Relaxed structures from a DFT study of P on Si's site next to interstitial H in Si3N4 (P63/m)

They can include metastable forms, forms that only their symmetry keeps from distorting, and reference structures, such as a clean host or a free molecule. Many lattices were held, and may come from another functional. Learned potentials proposed many of the starting structures, and made any amorphous part.

A supercell with the defect (1 H, 48 N, 1 P and 35 Si atoms, charge -2), relaxed in r2SCAN:
85
Lattice="3.8027 -6.5865 -5.8122 3.8027 6.5865 -5.8122 7.6055 0 5.8122" pbc="T T T"
N 9.984 -0.21 -9.455
N 6.232 -1.967 -9.438
N 6.596 2.165 -9.443
Si 5.406 -1.507 -7.988
Si 10.044 -1.146 -8.001
N 8.969 1.931 -8.005
Si 7.407 2.671 -7.992
N 6.592 2.125 -6.552
Si 7.823 -2.673 -6.539
N 6.246 -1.952 -6.548
N 9.979 -0.2 -6.544
Si 5.174 1.151 -6.542
Si 9.824 1.548 -6.542
N 5.185 -4.615 -5.086
Si 3.594 -3.911 -5.086
N 3.816 -2.195 -5.094
N 8.625 -2.174 -5.092
N 11.417 -2.157 -5.107
Si 5.408 -1.519 -5.088
Si 13.012 -1.51 -5.089
Si 10.015 -1.144 -5.094
N 5.191 0.204 -5.098
N 12.844 0.209 -5.061
N 8.962 1.931 -5.08
Si 7.384 2.638 -5.092
N 7.503 4.321 -5.113
N 4.802 4.415 -5.081
Si 6.228 5.428 -5.094
N 6.249 -1.955 -3.668
Si 6.045 -5.066 -3.632
N 7.626 -4.402 -3.599
N 10.319 -4.19 -3.619
Si 7.826 -2.693 -3.615
N 2.383 -0.214 -3.637
N 9.996 -0.21 -3.628
Si 5.17 1.137 -3.635
Si 12.797 1.156 -3.624
Si 9.806 1.511 -3.637
N 6.576 2.149 -3.633
N 3.788 2.189 -3.642
N 11.399 2.173 -3.608
Si 4.013 3.907 -3.632
Si 11.183 -3.868 -2.178
N 3.813 -2.205 -2.209
N 8.657 -2.19 -2.174
Si 2.443 -1.175 -2.18
Si 10.02 -1.159 -2.172
N 5.199 0.196 -2.2
N 12.813 0.208 -2.18
N 8.977 1.974 -2.182
Si 7.387 2.679 -2.19
N 4.833 4.405 -2.185
N 7.62 4.388 -2.197
Si 9.21 5.095 -2.193
N 8.918 -6.381 -2.108
N 11.429 -2.161 -2.147
Si 5.438 -1.552 -2.147
N 6.224 -2.12 -0.837
N 3.784 2.204 -0.756
Si 8.979 -5.428 -0.702
N 7.616 -4.409 -0.683
N 10.405 -4.424 -0.727
Si 7.763 -2.675 -0.733
N 2.371 -0.205 -0.739
N 9.982 -0.204 -0.715
Si 5.165 1.146 -0.748
Si 2.199 1.519 -0.735
Si 9.799 1.521 -0.718
N 6.575 2.197 -0.737
N 11.396 2.191 -0.724
Si 11.621 3.91 -0.727
N 10.04 4.618 -0.723
H 4.638 -1.944 0.448
N 8.701 -2.301 0.726
Si 10.016 -1.181 0.726
N 5.13 0.268 0.695
N 8.97 2.01 0.729
Si 7.37 2.721 0.729
P 6.717 -0.345 1.304
Si 7.847 -2.711 2.179
N 6.355 -1.845 2.218
Si 5.282 1.122 2.201
Si 9.795 1.515 2.175
N 8.677 -2.236 3.649
N 8.959 1.976 3.623

A supercell with the defect (1 H, 48 N, 1 P and 35 Si atoms, charge -2), relaxed in HSE06:
85
Lattice="3.8027 -6.5865 -5.8122 3.8027 6.5865 -5.8122 7.6055 0 5.8122" pbc="T T T"
N 9.983 -0.21 -9.457
N 6.232 -1.968 -9.439
N 6.594 2.165 -9.444
Si 5.406 -1.508 -7.989
Si 10.046 -1.146 -8.002
N 8.969 1.932 -8.004
Si 7.405 2.672 -7.993
N 6.59 2.125 -6.554
Si 7.824 -2.675 -6.539
N 6.246 -1.955 -6.549
N 9.981 -0.199 -6.545
Si 5.172 1.15 -6.542
Si 9.824 1.55 -6.542
N 5.184 -4.614 -5.085
Si 3.592 -3.909 -5.086
N 3.816 -2.194 -5.096
N 8.625 -2.175 -5.091
N 11.416 -2.159 -5.109
Si 5.408 -1.521 -5.089
Si 13.011 -1.512 -5.089
Si 10.015 -1.144 -5.096
N 5.192 0.203 -5.097
N 12.842 0.208 -5.061
N 8.961 1.932 -5.08
Si 7.381 2.637 -5.094
N 7.499 4.32 -5.117
N 4.8 4.415 -5.08
Si 6.225 5.427 -5.094
N 6.25 -1.959 -3.67
Si 6.045 -5.065 -3.631
N 7.626 -4.403 -3.597
N 10.318 -4.191 -3.618
Si 7.828 -2.695 -3.614
N 2.382 -0.214 -3.637
N 9.996 -0.21 -3.63
Si 5.168 1.136 -3.634
Si 12.794 1.156 -3.624
Si 9.806 1.511 -3.636
N 6.574 2.15 -3.634
N 3.787 2.189 -3.641
N 11.398 2.174 -3.606
Si 4.012 3.906 -3.631
Si 11.182 -3.867 -2.177
N 3.814 -2.206 -2.213
N 8.659 -2.19 -2.174
Si 2.445 -1.175 -2.18
Si 10.022 -1.158 -2.174
N 5.199 0.195 -2.2
N 12.813 0.207 -2.18
N 8.976 1.974 -2.182
Si 7.386 2.681 -2.191
N 4.834 4.405 -2.184
N 7.622 4.388 -2.199
Si 9.212 5.096 -2.192
N 8.922 -6.38 -2.107
N 11.429 -2.161 -2.147
Si 5.439 -1.554 -2.15
N 6.228 -2.116 -0.839
N 3.785 2.203 -0.756
Si 8.978 -5.428 -0.701
N 7.616 -4.408 -0.68
N 10.404 -4.423 -0.727
Si 7.765 -2.674 -0.734
N 2.372 -0.205 -0.739
N 9.983 -0.203 -0.717
Si 5.165 1.145 -0.748
Si 2.199 1.52 -0.734
Si 9.798 1.522 -0.718
N 6.574 2.197 -0.739
N 11.395 2.19 -0.722
Si 11.622 3.909 -0.726
N 10.039 4.617 -0.722
H 4.634 -1.944 0.447
N 8.701 -2.299 0.727
Si 10.016 -1.18 0.725
N 5.141 0.269 0.697
N 8.967 2.008 0.73
Si 7.367 2.719 0.729
P 6.717 -0.345 1.308
Si 7.849 -2.709 2.181
N 6.361 -1.839 2.222
Si 5.281 1.123 2.202
Si 9.793 1.515 2.176
N 8.958 1.977 3.625
N 8.679 -2.235 3.651

A supercell with the defect (1 H, 48 N, 1 P and 35 Si atoms, charge -2), relaxed in PBEsol:
85
Lattice="3.8027 -6.5865 -5.8122 3.8027 6.5865 -5.8122 7.6055 0 5.8122" pbc="T T T"
N 9.989 -0.2 -9.456
N 6.243 -1.979 -9.44
N 6.579 2.161 -9.443
Si 5.411 -1.525 -7.989
Si 10.057 -1.133 -7.999
N 8.955 1.937 -8.006
Si 7.388 2.673 -7.992
N 6.578 2.125 -6.551
Si 7.839 -2.678 -6.539
N 6.254 -1.966 -6.547
N 9.983 -0.185 -6.543
Si 5.164 1.138 -6.542
Si 9.815 1.566 -6.542
N 5.173 -4.604 -5.085
Si 3.574 -3.909 -5.085
N 3.814 -2.195 -5.094
N 8.635 -2.172 -5.088
N 11.415 -2.162 -5.108
Si 5.414 -1.537 -5.085
Si 13.017 -1.528 -5.091
Si 10.023 -1.133 -5.094
N 5.189 0.189 -5.097
N 12.836 0.194 -5.063
N 8.948 1.931 -5.079
Si 7.371 2.646 -5.092
N 7.537 4.329 -5.117
N 4.828 4.415 -5.081
Si 6.258 5.436 -5.094
N 6.257 -1.971 -3.66
Si 6.036 -5.054 -3.632
N 7.627 -4.408 -3.599
N 10.292 -4.185 -3.619
Si 7.842 -2.7 -3.612
N 2.381 -0.201 -3.636
N 9.999 -0.202 -3.626
Si 5.161 1.126 -3.636
Si 12.784 1.142 -3.625
Si 9.797 1.521 -3.636
N 3.788 2.189 -3.642
N 6.56 2.153 -3.634
N 11.395 2.171 -3.605
Si 4.033 3.905 -3.633
Si 11.165 -3.869 -2.177
N 3.813 -2.205 -2.214
N 8.656 -2.181 -2.164
Si 2.45 -1.163 -2.18
Si 10.025 -1.149 -2.169
N 5.196 0.18 -2.202
N 12.808 0.193 -2.18
N 8.967 1.984 -2.182
Si 7.371 2.682 -2.189
N 4.85 4.406 -2.183
N 7.623 4.387 -2.195
Si 9.22 5.082 -2.199
N 8.912 -6.393 -2.114
N 11.425 -2.164 -2.145
Si 5.441 -1.567 -2.143
N 6.204 -2.129 -0.802
N 3.784 2.201 -0.756
Si 8.967 -5.44 -0.703
N 7.614 -4.404 -0.681
N 10.392 -4.432 -0.727
Si 7.764 -2.67 -0.724
N 2.374 -0.194 -0.739
N 9.984 -0.191 -0.714
Si 5.152 1.128 -0.748
Si 2.191 1.532 -0.734
Si 9.793 1.536 -0.718
N 6.559 2.188 -0.736
N 11.396 2.19 -0.721
Si 11.641 3.907 -0.725
N 10.051 4.608 -0.726
H 4.693 -1.968 0.402
N 8.715 -2.303 0.727
Si 10.022 -1.169 0.727
N 5.12 0.237 0.694
N 8.958 2.02 0.729
Si 7.35 2.717 0.729
P 6.731 -0.35 1.285
Si 7.859 -2.713 2.181
N 6.364 -1.846 2.203
Si 5.27 1.109 2.196
Si 9.788 1.529 2.175
N 8.692 -2.238 3.648
N 8.948 1.985 3.623

A supercell with the defect (1 H, 48 N, 1 P and 35 Si atoms, charge -2), relaxed in RPBE:
85
Lattice="3.8027 -6.5865 -5.8122 3.8027 6.5865 -5.8122 7.6055 0 5.8122" pbc="T T T"
N 9.981 -0.201 -9.457
N 6.244 -1.974 -9.44
N 6.585 2.157 -9.444
Si 5.413 -1.52 -7.989
Si 10.055 -1.134 -8
N 8.956 1.934 -8.006
Si 7.392 2.673 -7.992
N 6.583 2.122 -6.551
Si 7.837 -2.676 -6.539
N 6.256 -1.959 -6.547
N 9.978 -0.187 -6.544
Si 5.167 1.139 -6.542
Si 9.816 1.564 -6.543
N 5.174 -4.608 -5.086
Si 3.578 -3.91 -5.086
N 3.817 -2.195 -5.095
N 8.632 -2.169 -5.089
N 11.417 -2.159 -5.11
Si 5.416 -1.533 -5.085
Si 13.019 -1.524 -5.092
Si 10.021 -1.133 -5.095
N 5.192 0.191 -5.096
N 12.843 0.197 -5.064
N 8.949 1.93 -5.079
Si 7.373 2.643 -5.092
N 7.528 4.328 -5.111
N 4.821 4.418 -5.082
Si 6.248 5.436 -5.095
N 6.259 -1.964 -3.66
Si 6.038 -5.055 -3.632
N 7.628 -4.408 -3.601
N 10.294 -4.183 -3.619
Si 7.84 -2.699 -3.612
N 2.379 -0.204 -3.637
N 9.996 -0.203 -3.627
Si 5.164 1.126 -3.635
Si 12.788 1.144 -3.625
Si 9.798 1.519 -3.637
N 6.565 2.148 -3.634
N 3.789 2.188 -3.642
N 11.396 2.171 -3.606
Si 4.03 3.906 -3.633
Si 11.168 -3.869 -2.178
N 3.814 -2.205 -2.213
N 8.655 -2.179 -2.166
Si 2.449 -1.165 -2.181
Si 10.024 -1.149 -2.17
N 5.201 0.182 -2.2
N 12.813 0.196 -2.18
N 8.967 1.98 -2.182
Si 7.373 2.68 -2.19
N 4.847 4.409 -2.184
N 7.623 4.387 -2.198
Si 9.22 5.084 -2.201
N 8.912 -6.392 -2.115
N 11.427 -2.163 -2.145
Si 5.445 -1.565 -2.141
N 6.207 -2.125 -0.801
N 3.783 2.202 -0.758
Si 8.971 -5.439 -0.704
N 7.615 -4.405 -0.682
N 10.398 -4.436 -0.729
Si 7.763 -2.669 -0.726
N 2.368 -0.196 -0.74
N 9.98 -0.193 -0.714
Si 5.155 1.131 -0.748
Si 2.191 1.53 -0.735
Si 9.793 1.533 -0.718
N 6.562 2.188 -0.736
N 11.396 2.19 -0.722
Si 11.638 3.909 -0.726
N 10.052 4.614 -0.727
H 4.672 -1.959 0.427
N 8.716 -2.307 0.725
Si 10.022 -1.171 0.726
N 5.113 0.235 0.691
N 8.959 2.018 0.729
Si 7.354 2.719 0.729
P 6.735 -0.345 1.286
Si 7.857 -2.712 2.179
N 6.358 -1.853 2.2
Si 5.275 1.108 2.194
Si 9.789 1.527 2.175
N 8.689 -2.236 3.647
N 8.947 1.98 3.621
